Relaxed surfaces of S2Bi2Te (R3m)

Miller indices refer to the conventional cell with roughly a = 4.2 Å, c = 28.9 Å. A slab's termination, or an adsorbate's site, needn't be the most stable one. Unless it was free, the lattice is the bulk crystal's, which may come from another functional.

A (0001) slab (4 Bi, 4 S and 2 Te atoms), relaxed in r2SCAN+rVV10 with the first 4 atoms held:
10
Lattice="4.135 0 0 -2.0675 3.581 0 0 0 30.9924" pbc="T T F"
Bi 0 0 12.219
Te 2.068 1.194 14.038
S 0 2.387 16.954
Bi 0 0 18.336
S 0 0 7.256
Bi 2.068 1.194 8.611
S 0 2.387 10.426
S 2.068 1.194 20.14
Bi 0 2.387 21.936
Te 0 0 23.764

A (11-20) slab (12 Bi, 12 S and 6 Te atoms), relaxed in r2SCAN+rVV10:
30
Lattice="7.162 0 0 2.3873 9.7241 0 0 0 24.7975" pbc="T T F"
Te 2.213 3.31 6.821
Bi 4.63 1.719 7.127
S 7.244 6.515 7.359
Bi 5.062 7.82 7.358
S 2.41 9.617 7.356
S 3.679 0.022 8.902
Bi 1.068 1.788 9.018
Te 5.824 3.541 9.075
Bi 8.581 7.946 9.091
S 3.799 6.582 9.221
Te 2.258 3.718 11.319
S 7.091 0.114 11.401
Bi 4.671 1.957 11.468
Bi 4.8 8.057 11.539
S 7.075 6.64 11.565
S 3.494 6.64 13.232
Bi 1.09 1.957 13.33
Bi 8.381 8.057 13.259
S 3.51 0.114 13.397
Te 5.839 3.718 13.479
S 7.38 6.582 15.576
Te 2.243 3.541 15.722
Bi 5 7.946 15.706
Bi 4.649 1.788 15.779
S 0.098 0.022 15.896
S 3.663 6.515 17.439
Bi 8.643 7.82 17.44
S 5.991 9.617 17.441
Bi 1.049 1.719 17.67
Te 5.794 3.31 17.976

A (0 1 -1 11) slab (12 Bi, 12 S and 6 Te atoms), relaxed in r2SCAN+rVV10 with the first 12 atoms held:
30
Lattice="4.135 0 0 2.0675 16.3391 0 0 0 27.7458" pbc="T T F"
S 2.068 14.48 11.492
Bi 4.135 16.262 11.892
Te 2.068 8.908 11.991
S 4.135 1.932 12.601
Bi 2.068 3.988 13.37
S 4.135 11.602 13.624
Bi 2.068 13.384 14.024
Te 4.135 6.03 14.122
S 4.135 15.394 14.732
Bi 4.135 1.11 15.502
S 2.068 8.724 15.755
Te 2.068 3.152 16.253
S 4.135 3.727 7.304
Bi 2.068 5.587 7.85
S 4.135 7.452 8.422
Bi 2.068 9.982 9.192
S 2.068 0.856 9.337
Te 4.135 11.948 9.629
Bi 4.135 2.638 9.658
S 2.068 4.768 10.348
Bi 4.135 6.907 11.147
Bi 4.135 10.461 16.211
S 2.068 12.468 17.105
S 4.135 5.95 17.688
Bi 4.135 14.665 17.745
Bi 2.068 7.506 18.129
Te 4.135 0.352 18.442
S 4.135 9.736 18.904
Bi 2.068 11.573 19.571
Te 4.135 13.661 20.519

A (01-18) slab (12 Bi, 12 S and 6 Te atoms), relaxed in r2SCAN+rVV10 with the first 10 atoms held:
30
Lattice="4.135 0 0 0 13.629 0 0 0 28.5987" pbc="T T F"
S 0 13.282 12.34
Bi 2.068 1.475 12.457
S 0 3.571 12.842
Bi 2.068 5.722 13.28
Te 0 7.856 13.704
S 2.068 10.773 14.895
Bi 0 12.595 15.012
S 2.068 1.062 15.397
Bi 0 3.212 15.836
Te 2.068 5.347 16.259
S 0 4.443 7.311
Bi 2.068 6.355 7.541
S 0 8.304 7.805
Bi 2.068 10.924 7.971
Te 0 12.935 8.104
S 2.068 1.989 9.781
Bi 0 3.799 9.833
S 2.068 6 10.132
Bi 0 8.267 10.557
Te 2.068 10.405 10.902
S 0 8.121 17.473
Bi 2.068 9.94 17.636
S 0 12.041 18.18
Bi 2.068 0.766 18.447
Te 0 2.859 18.861
S 2.068 5.712 19.774
Bi 0 7.329 19.993
S 2.068 9.645 20.381
Bi 0 11.599 20.752
Te 2.068 0.168 21.348
